Relaxed point defects in W3MoSe8 (P-6m2)

Each is one defect in a periodic cell, named by the atoms that it adds and removes. Nearby atoms may have rearranged, and its site needn't be the most stable one. Unless it was free, the lattice is the bulk crystal's, which may come from another functional.

Si in place of one Se atom (Mo19Se151SiW57), relaxed in r2SCAN+rVV10:
228
Lattice="11.5542 8.5767 0 -1.6506 14.2946 0 4.9518 -2.8589 26.271" pbc="T T T"
W 1.648 2.858 0.012
W -0.003 5.717 0.011
W 3.298 5.717 0.012
W 6.599 5.717 0.012
W 1.648 8.576 0.012
W 4.949 8.576 0.012
W 8.25 8.576 0.012
W 11.551 8.576 0.012
W -0.003 11.435 0.012
W 3.298 11.435 0.012
W 6.599 11.435 0.012
W 9.901 11.435 0.012
W 1.647 14.294 0.011
W 4.949 14.294 0.012
W 8.25 14.294 0.012
W 3.298 17.153 0.012
W 6.599 17.153 0.012
W 9.901 17.152 0.012
W 8.25 20.012 0.012
Se 1.648 4.764 1.675
Se 4.949 4.764 1.676
Se -0.003 7.622 1.676
Se 3.298 7.623 1.676
Se 6.599 7.623 1.676
Se 9.9 7.623 1.676
Se 1.647 10.482 1.676
Se 4.949 10.482 1.676
Se 8.25 10.481 1.676
Se 11.551 10.482 1.676
Se -0.003 13.341 1.675
Se 3.298 13.341 1.676
Se 6.599 13.341 1.676
Se 9.901 13.341 1.675
Se 1.647 16.199 1.675
Se 4.949 16.199 1.676
Se 8.25 16.199 1.676
Se 6.599 19.058 1.676
Se 9.9 19.058 1.676
Se 1.654 2.859 4.916
Se 4.95 2.857 4.914
Se 3.301 5.715 4.914
Se 6.603 5.717 4.912
Se 1.652 8.575 4.911
Se 4.955 8.575 4.911
Se 8.257 8.577 4.917
Se 11.556 8.574 4.916
Se 0.001 11.438 4.913
Se 3.303 11.435 4.911
Se 6.607 11.433 4.914
Se 9.904 11.435 4.916
Se 1.65 14.294 4.917
Se 4.953 14.292 4.911
Se 8.256 14.291 4.913
Se 11.556 14.291 4.917
Se 6.604 17.152 4.909
Se 9.906 17.153 4.91
Se 8.255 20.015 4.913
W 3.301 1.904 6.582
W 1.652 4.762 6.582
W 4.954 4.763 6.576
W 8.254 4.763 6.573
W 3.303 7.623 6.574
W 6.605 7.622 6.577
W 9.906 7.624 6.582
W 1.652 10.481 6.573
W 4.953 10.481 6.574
W 8.257 10.481 6.582
W 11.556 10.482 6.574
W 0.001 13.341 6.582
W 3.303 13.34 6.576
W 6.603 13.34 6.575
W 9.906 13.339 6.581
W 4.953 16.198 6.573
W 8.255 16.199 6.572
W 11.555 16.2 6.576
W 9.905 19.058 6.574
Se 1.646 2.854 8.245
Se 4.957 2.858 8.238
Se 3.306 5.719 8.238
Se 6.605 5.715 8.238
Se 9.905 5.713 8.237
Se 1.653 8.576 8.236
Se 4.953 8.576 8.237
Se 8.254 8.575 8.241
Se 11.556 8.583 8.245
Se 3.302 11.433 8.236
Se 6.601 11.436 8.238
Se 9.912 11.431 8.245
Se 1.654 14.292 8.241
Se 4.954 14.294 8.237
Se 8.252 14.297 8.237
Se 11.556 14.296 8.24
Se 6.604 17.152 8.234
Se 9.903 17.153 8.237
Se 11.556 20.007 8.238
Se 3.326 1.9 11.429
Se 1.658 4.787 11.43
Se 4.951 4.761 11.446
Se 8.246 4.76 11.438
Se 3.302 7.633 11.438
Se 6.593 7.618 11.443
Se 9.888 7.608 11.431
Se 13.221 7.611 11.43
Se 1.655 10.479 11.437
Se 4.946 10.481 11.437
Se 8.234 10.478 11.431
Se 3.313 13.336 11.443
Se 6.609 13.341 11.447
Se 9.901 13.361 11.43
Se 4.964 16.195 11.438
Se 8.256 16.211 11.439
Se 11.555 16.212 11.443
Se 9.904 19.064 11.448
Si 11.559 10.482 11.822
Mo 3.309 -0.002 13.096
Mo 4.968 2.845 13.102
Mo 3.298 5.735 13.102
Mo 6.6 5.713 13.101
Mo 9.885 5.714 13.104
Mo 11.556 8.468 13.11
Mo 1.656 8.581 13.102
Mo 4.947 8.581 13.102
Mo 8.248 8.574 13.096
Mo 3.302 11.43 13.101
Mo 6.591 11.423 13.103
Mo 9.81 11.491 13.109
Mo 13.305 11.492 13.108
Mo 4.961 14.294 13.102
Mo 8.262 14.314 13.104
Mo 11.557 14.303 13.096
Mo 6.605 17.154 13.102
Mo 9.902 17.16 13.103
Mo 11.571 20.01 13.105
Se 11.557 10.484 14.675
Se 3.338 1.891 14.78
Se 6.614 1.9 14.766
Se 4.948 4.761 14.758
Se 8.244 4.759 14.767
Se 3.304 7.631 14.766
Se 6.598 7.621 14.759
Se 9.873 7.604 14.78
Se 13.236 7.604 14.781
Se 1.656 10.478 14.767
Se 4.945 10.481 14.767
Se 8.22 10.467 14.78
Se 3.307 13.339 14.759
Se 6.61 13.339 14.759
Se 9.902 13.378 14.78
Se 13.21 13.379 14.779
Se 8.254 16.211 14.767
Se 11.555 16.206 14.76
Se 9.902 19.066 14.76
Se 3.306 0.001 18.018
Se 4.956 2.86 18.017
Se 8.256 2.86 18.018
Se 3.306 5.719 18.018
Se 6.606 5.719 18.018
Se 9.907 5.717 18.017
Se 13.208 5.717 18.017
Se 4.955 8.578 18.018
Se 8.255 8.577 18.018
Se 11.558 8.578 18.015
Se 3.304 11.437 18.018
Se 6.605 11.437 18.017
Se 9.907 11.436 18.014
Se 13.208 11.436 18.014
Se 4.955 14.295 18.018
Se 8.255 14.296 18.017
Se 11.557 14.296 18.017
Se 9.907 17.154 18.018
Se 13.208 17.154 18.018
W 4.955 -0.952 19.683
W 3.305 1.907 19.68
W 6.606 1.906 19.682
W 4.955 4.765 19.682
W 8.256 4.765 19.682
W 11.558 4.765 19.682
W 3.305 7.624 19.682
W 6.605 7.624 19.682
W 9.907 7.624 19.681
W 13.208 7.624 19.68
W 4.955 10.483 19.682
W 8.256 10.483 19.68
W 11.558 10.483 19.68
W 6.606 13.342 19.682
W 9.906 13.341 19.68
W 13.208 13.342 19.68
W 8.257 16.201 19.682
W 11.557 16.201 19.682
W 13.208 19.06 19.682
Se 6.606 0.001 21.347
Se 4.955 2.859 21.346
Se 8.256 2.86 21.346
Se 3.304 5.718 21.346
Se 6.606 5.719 21.346
Se 9.907 5.719 21.346
Se 13.208 5.719 21.346
Se 4.955 8.578 21.347
Se 8.257 8.578 21.345
Se 11.558 8.578 21.344
Se 14.858 8.578 21.345
Se 3.304 11.436 21.347
Se 6.606 11.436 21.346
Se 9.907 11.436 21.344
Se 13.208 11.436 21.344
Se 8.257 14.295 21.346
Se 11.557 14.294 21.345
Se 9.907 17.154 21.347
Se 13.208 17.154 21.346
Se 4.948 -0.954 24.619
Se 6.6 1.905 24.619
Se 9.9 1.905 24.619
Se 4.949 4.764 24.619
Se 8.25 4.764 24.619
Se 11.551 4.764 24.619
Se 6.599 7.623 24.619
Se 9.9 7.623 24.619
Se 13.202 7.623 24.619
Se 4.948 10.482 24.619
Se 8.25 10.481 24.619
Se 11.551 10.482 24.619
Se 14.852 10.482 24.619
Se 6.599 13.34 24.618
Se 9.9 13.34 24.619
Se 13.201 13.341 24.619
Se 11.551 16.2 24.619
Se 14.852 16.199 24.619
Se 13.201 19.058 24.619

Si in place of one Se atom (Mo19Se151SiW57, charge -1, atomic moments summing to 0.6 μB), relaxed in r2SCAN+rVV10:
228
Lattice="11.5542 8.5767 0 -1.6506 14.2946 0 4.9518 -2.8589 26.271" pbc="T T T"
W 1.648 2.858 0.002
W -0.002 5.717 0.002
W 3.299 5.717 0.002
W 6.6 5.717 0.002
W 1.648 8.576 0.003
W 4.949 8.576 0.003
W 8.25 8.576 0.002
W 11.551 8.576 0.002
W -0.003 11.435 0.002
W 3.299 11.435 0.002
W 6.6 11.435 0.002
W 9.901 11.435 0.002
W 1.648 14.294 0.002
W 4.949 14.294 0.002
W 8.25 14.294 0.002
W 3.298 17.153 0.002
W 6.6 17.153 0.002
W 9.901 17.153 0.002
W 8.25 20.012 0.002
Se 1.648 4.764 1.666
Se 4.949 4.764 1.666
Se -0.003 7.622 1.666
Se 3.299 7.623 1.667
Se 6.6 7.623 1.667
Se 9.901 7.623 1.666
Se 1.648 10.482 1.666
Se 4.949 10.482 1.666
Se 8.25 10.482 1.666
Se 11.551 10.482 1.666
Se -0.003 13.341 1.666
Se 3.298 13.341 1.666
Se 6.6 13.341 1.666
Se 9.901 13.341 1.666
Se 1.648 16.199 1.666
Se 4.949 16.2 1.666
Se 8.25 16.199 1.666
Se 6.6 19.059 1.667
Se 9.901 19.058 1.666
Se 1.653 2.859 4.921
Se 4.952 2.858 4.92
Se 3.302 5.716 4.92
Se 6.604 5.718 4.919
Se 1.653 8.576 4.918
Se 4.955 8.576 4.919
Se 8.257 8.577 4.922
Se 11.557 8.577 4.922
Se 0.002 11.437 4.92
Se 3.304 11.436 4.918
Se 6.607 11.434 4.92
Se 9.907 11.435 4.922
Se 1.651 14.295 4.922
Se 4.955 14.294 4.919
Se 8.257 14.293 4.92
Se 11.557 14.293 4.922
Se 6.605 17.153 4.918
Se 9.906 17.153 4.918
Se 8.256 20.015 4.92
W 3.302 1.905 6.585
W 1.653 4.763 6.585
W 4.954 4.764 6.582
W 8.255 4.765 6.581
W 3.304 7.623 6.581
W 6.605 7.623 6.582
W 9.907 7.625 6.586
W 1.653 10.482 6.581
W 4.955 10.482 6.581
W 8.257 10.482 6.586
W 11.557 10.482 6.583
W 0.001 13.342 6.585
W 3.304 13.341 6.582
W 6.605 13.341 6.582
W 9.906 13.339 6.585
W 4.954 16.2 6.581
W 8.255 16.2 6.581
W 11.556 16.2 6.582
W 9.906 19.059 6.582
Se 4.955 2.858 8.246
Se 3.304 5.718 8.246
Se 6.605 5.717 8.246
Se 9.906 5.717 8.246
Se 1.653 8.577 8.245
Se 4.954 8.576 8.245
Se 8.255 8.576 8.248
Se 3.304 11.435 8.245
Se 6.605 11.436 8.246
Se 1.654 14.293 8.248
Se 4.955 14.294 8.245
Se 8.255 14.295 8.246
Se 11.557 14.295 8.248
Se 6.605 17.153 8.245
Se 9.905 17.154 8.245
Se 11.557 20.011 8.246
Se 1.649 2.856 8.253
Se 11.557 8.582 8.253
Se 9.911 11.433 8.253
Se 3.283 1.9 11.462
Se 1.635 4.751 11.463
Se 4.939 4.756 11.463
Se 8.25 4.767 11.457
Se 3.293 7.62 11.456
Se 6.595 7.617 11.459
Se 9.907 7.641 11.462
Se 13.199 7.644 11.462
Se 1.65 10.49 11.456
Se 4.958 10.477 11.456
Se 8.273 10.476 11.463
Se 3.309 13.339 11.458
Se 6.616 13.334 11.463
Se 9.917 13.325 11.463
Se 4.95 16.195 11.457
Se 8.258 16.2 11.458
Se 11.551 16.208 11.458
Se 9.902 19.074 11.463
Si 11.555 10.481 11.609
Mo 3.314 -0.006 13.121
Mo 4.952 2.848 13.122
Mo 3.291 5.72 13.122
Mo 6.593 5.712 13.117
Mo 9.894 5.723 13.122
Mo 1.649 8.584 13.116
Mo 4.945 8.573 13.116
Mo 8.241 8.569 13.121
Mo 11.554 8.552 13.146
Mo 3.307 11.432 13.116
Mo 6.605 11.425 13.122
Mo 9.882 11.447 13.146
Mo 13.227 11.447 13.145
Mo 4.962 14.289 13.117
Mo 8.263 14.299 13.122
Mo 11.553 14.309 13.121
Mo 6.603 17.153 13.115
Mo 9.903 17.164 13.118
Mo 11.561 20.02 13.122
Se 3.32 1.887 14.794
Se 6.608 1.9 14.776
Se 4.942 4.758 14.776
Se 8.246 4.761 14.776
Se 3.295 7.625 14.778
Se 6.591 7.615 14.778
Se 9.877 7.616 14.795
Se 13.229 7.618 14.795
Se 1.654 10.485 14.778
Se 4.951 10.476 14.777
Se 8.235 10.462 14.795
Se 11.554 10.482 14.779
Se 3.312 13.335 14.778
Se 6.612 13.335 14.776
Se 9.909 13.365 14.795
Se 13.196 13.365 14.794
Se 8.254 16.206 14.777
Se 11.552 16.213 14.778
Se 9.901 19.07 14.777
Se 3.305 0.001 18.024
Se 4.956 2.86 18.024
Se 8.256 2.86 18.024
Se 3.305 5.719 18.024
Se 6.606 5.719 18.025
Se 9.907 5.719 18.024
Se 13.208 5.718 18.024
Se 4.955 8.578 18.025
Se 8.256 8.577 18.025
Se 11.558 8.577 18.022
Se 3.304 11.436 18.025
Se 6.605 11.437 18.024
Se 9.907 11.436 18.022
Se 13.208 11.437 18.022
Se 4.955 14.295 18.024
Se 8.256 14.295 18.024
Se 11.557 14.296 18.024
Se 9.907 17.155 18.024
Se 13.208 17.154 18.025
W 4.955 -0.952 19.689
W 3.305 1.907 19.688
W 6.606 1.907 19.689
W 4.955 4.765 19.689
W 8.256 4.765 19.689
W 11.557 4.765 19.689
W 3.304 7.624 19.689
W 6.605 7.624 19.69
W 9.907 7.624 19.688
W 13.208 7.624 19.688
W 4.955 10.483 19.689
W 8.256 10.483 19.688
W 11.557 10.483 19.687
W 6.606 13.342 19.689
W 9.906 13.342 19.688
W 13.208 13.342 19.688
W 8.256 16.201 19.689
W 11.557 16.201 19.689
W 13.208 19.06 19.689
Se 6.606 0.001 21.353
Se 4.955 2.86 21.352
Se 8.256 2.86 21.353
Se 3.304 5.718 21.352
Se 6.606 5.719 21.352
Se 9.907 5.719 21.352
Se 13.208 5.719 21.352
Se 4.955 8.578 21.353
Se 8.257 8.578 21.352
Se 11.558 8.578 21.351
Se 14.858 8.578 21.352
Se 3.304 11.436 21.353
Se 6.606 11.436 21.352
Se 9.907 11.436 21.351
Se 13.208 11.436 21.351
Se 8.257 14.295 21.352
Se 11.557 14.295 21.352
Se 9.907 17.154 21.353
Se 13.208 17.154 21.353
Se 4.949 -0.954 24.609
Se 6.6 1.905 24.609
Se 9.901 1.905 24.609
Se 4.949 4.764 24.609
Se 8.25 4.764 24.61
Se 11.551 4.764 24.609
Se 6.6 7.623 24.609
Se 9.901 7.623 24.609
Se 13.202 7.623 24.609
Se 4.949 10.482 24.609
Se 8.25 10.482 24.609
Se 11.551 10.482 24.609
Se 14.853 10.482 24.609
Se 6.6 13.341 24.609
Se 9.901 13.341 24.609
Se 13.202 13.341 24.609
Se 11.551 16.2 24.609
Se 14.852 16.2 24.609
Se 13.202 19.058 24.609

Si in place of one Se atom (Mo19Se151SiW57, charge -2), relaxed in r2SCAN+rVV10:
228
Lattice="11.5542 8.5767 0 -1.6506 14.2946 0 4.9518 -2.8589 26.271" pbc="T T T"
W 1.649 2.858 0.007
W -0.002 5.718 0.007
W 3.3 5.717 0.007
W 6.601 5.718 0.007
W 1.649 8.577 0.007
W 4.95 8.577 0.007
W 8.252 8.576 0.007
W 11.552 8.577 0.007
W -0.002 11.435 0.007
W 3.3 11.436 0.007
W 6.601 11.436 0.007
W 9.903 11.435 0.007
W 1.649 14.294 0.007
W 4.95 14.294 0.007
W 8.251 14.294 0.007
W 3.299 17.153 0.007
W 6.601 17.153 0.007
W 9.902 17.153 0.007
W 8.252 20.012 0.007
Se 1.648 4.763 1.672
Se 4.95 4.764 1.672
Se -0.002 7.622 1.672
Se 3.299 7.623 1.672
Se 6.6 7.623 1.672
Se 9.902 7.623 1.672
Se 1.648 10.482 1.672
Se 4.95 10.482 1.672
Se 8.251 10.482 1.672
Se 11.552 10.482 1.671
Se -0.002 13.341 1.672
Se 3.299 13.341 1.672
Se 6.6 13.341 1.672
Se 9.901 13.34 1.672
Se 1.648 16.199 1.672
Se 4.949 16.2 1.672
Se 8.251 16.199 1.672
Se 6.601 19.058 1.672
Se 9.901 19.059 1.672
Se 1.647 2.857 4.943
Se 4.949 2.857 4.942
Se 3.298 5.715 4.942
Se 6.603 5.718 4.939
Se 1.651 8.577 4.938
Se 4.953 8.576 4.939
Se 8.257 8.579 4.944
Se 11.555 8.582 4.943
Se 0.001 11.44 4.942
Se 3.304 11.436 4.939
Se 6.609 11.434 4.942
Se 9.909 11.433 4.942
Se 1.649 14.297 4.944
Se 4.954 14.295 4.939
Se 8.258 14.292 4.942
Se 11.555 14.291 4.944
Se 6.604 17.154 4.939
Se 9.904 17.155 4.939
Se 8.255 20.018 4.942
W 3.296 1.908 6.606
W 1.65 4.759 6.607
W 4.951 4.764 6.602
W 8.254 4.765 6.602
W 3.301 7.623 6.601
W 6.602 7.622 6.601
W 9.909 7.628 6.607
W 1.652 10.483 6.601
W 4.954 10.482 6.602
W 8.26 10.485 6.607
W 11.555 10.482 6.614
W -0.004 13.345 6.606
W 3.304 13.341 6.6
W 6.604 13.341 6.602
W 9.905 13.335 6.607
W 4.952 16.2 6.602
W 8.254 16.2 6.602
W 11.555 16.202 6.6
W 9.905 19.06 6.603
Se 1.644 2.855 8.288
Se 4.952 2.86 8.268
Se 3.302 5.717 8.268
Se 6.603 5.718 8.267
Se 9.906 5.72 8.269
Se 1.651 8.578 8.267
Se 4.953 8.576 8.266
Se 8.253 8.577 8.27
Se 11.556 8.587 8.289
Se 3.304 11.437 8.266
Se 6.605 11.436 8.269
Se 9.914 11.431 8.289
Se 1.653 14.294 8.269
Se 4.954 14.295 8.267
Se 8.255 14.293 8.269
Se 11.555 14.296 8.269
Se 6.604 17.154 8.267
Se 9.906 17.154 8.266
Se 11.555 20.014 8.269
Si 11.554 10.483 11.442
Se 3.268 1.903 11.472
Se 1.631 4.734 11.473
Se 4.939 4.755 11.471
Se 8.254 4.77 11.467
Se 3.293 7.617 11.466
Se 6.602 7.62 11.468
Se 9.922 7.655 11.473
Se 13.19 7.655 11.473
Se 1.653 10.493 11.465
Se 4.964 10.476 11.466
Se 8.293 10.48 11.474
Se 3.308 13.34 11.467
Se 6.62 13.332 11.472
Se 9.924 13.311 11.474
Se 4.95 16.194 11.466
Se 8.263 16.198 11.467
Se 11.554 16.204 11.467
Se 9.906 19.075 11.472
Mo 3.313 -0.005 13.128
Mo 4.953 2.852 13.129
Mo 3.295 5.717 13.129
Mo 6.597 5.714 13.124
Mo 9.901 5.723 13.13
Mo 1.652 8.584 13.125
Mo 4.949 8.571 13.125
Mo 8.248 8.572 13.128
Mo 11.557 8.601 13.149
Mo 3.312 11.433 13.125
Mo 6.61 11.428 13.13
Mo 13.186 11.422 13.148
Mo 4.962 14.289 13.126
Mo 8.263 14.297 13.131
Mo 11.555 14.306 13.129
Mo 6.605 17.153 13.123
Mo 9.907 17.163 13.127
Mo 11.562 20.019 13.13
Mo 9.928 11.424 13.151
Se 3.308 1.892 14.793
Se 6.607 1.9 14.783
Se 4.945 4.758 14.783
Se 8.249 4.764 14.782
Se 3.297 7.623 14.784
Se 6.597 7.616 14.785
Se 9.893 7.625 14.794
Se 13.221 7.627 14.794
Se 1.658 10.488 14.785
Se 4.957 10.475 14.785
Se 8.252 10.468 14.795
Se 11.557 10.482 14.816
Se 3.313 13.336 14.786
Se 6.614 13.335 14.784
Se 13.196 13.349 14.793
Se 9.915 13.352 14.795
Se 8.257 16.206 14.784
Se 11.555 16.21 14.786
Se 9.905 19.07 14.784
Se 3.304 0.001 18.028
Se 4.954 2.86 18.028
Se 8.256 2.86 18.029
Se 3.303 5.718 18.029
Se 6.605 5.719 18.029
Se 9.906 5.719 18.028
Se 13.207 5.719 18.028
Se 4.954 8.578 18.029
Se 8.255 8.578 18.028
Se 11.557 8.578 18.028
Se 3.303 11.437 18.029
Se 6.605 11.436 18.029
Se 9.906 11.436 18.028
Se 13.207 11.436 18.027
Se 4.954 14.295 18.029
Se 8.256 14.295 18.028
Se 11.556 14.295 18.028
Se 9.906 17.155 18.029
Se 13.207 17.154 18.029
W 4.953 -0.952 19.695
W 3.303 1.906 19.694
W 6.604 1.906 19.694
W 4.953 4.765 19.695
W 8.255 4.765 19.695
W 11.556 4.766 19.695
W 3.303 7.624 19.695
W 6.604 7.624 19.695
W 9.905 7.624 19.695
W 13.207 7.624 19.694
W 4.954 10.483 19.695
W 8.255 10.483 19.695
W 11.556 10.483 19.694
W 6.604 13.342 19.695
W 9.905 13.342 19.694
W 13.206 13.341 19.694
W 8.255 16.201 19.695
W 11.556 16.2 19.695
W 13.206 19.06 19.695
Se 6.605 0.001 21.358
Se 4.954 2.86 21.357
Se 8.255 2.86 21.358
Se 3.303 5.718 21.357
Se 6.605 5.719 21.358
Se 9.906 5.719 21.358
Se 13.207 5.719 21.358
Se 4.954 8.578 21.358
Se 8.255 8.578 21.358
Se 11.557 8.578 21.358
Se 14.858 8.578 21.358
Se 3.303 11.437 21.358
Se 6.605 11.437 21.358
Se 9.906 11.436 21.358
Se 13.207 11.436 21.357
Se 8.255 14.295 21.358
Se 11.556 14.295 21.358
Se 9.906 17.155 21.358
Se 13.207 17.154 21.358
Se 4.949 -0.954 24.613
Se 6.6 1.905 24.614
Se 9.902 1.905 24.614
Se 4.95 4.764 24.614
Se 8.251 4.764 24.614
Se 11.552 4.764 24.614
Se 6.6 7.623 24.614
Se 9.901 7.623 24.614
Se 13.203 7.623 24.614
Se 4.95 10.482 24.613
Se 8.251 10.482 24.614
Se 11.552 10.482 24.613
Se 14.853 10.482 24.614
Se 6.6 13.341 24.613
Se 9.901 13.341 24.614
Se 13.202 13.341 24.614
Se 11.552 16.2 24.614
Se 14.853 16.199 24.614
Se 13.203 19.058 24.614
